Relaxed crystal structures

Co2Ge3S3 (R-3), relaxed in r2SCAN:
{"group": "R-3", "cell": {"a": 11.304, "c": 13.877}, "sites": [["Co", "6c", 0, 0, 0.2447], ["Co", "18f", 0.0004, 0.4981, 0.7563], ["Ge", "18f", 0.0109, 0.8376, 0.3396], ["Ge", "18f", 0.0602, 0.4557, 0.6057], ["S", "18f", 0.0189, 0.8381, 0.8345], ["S", "18f", 0.0538, 0.4529, 0.1002]]}
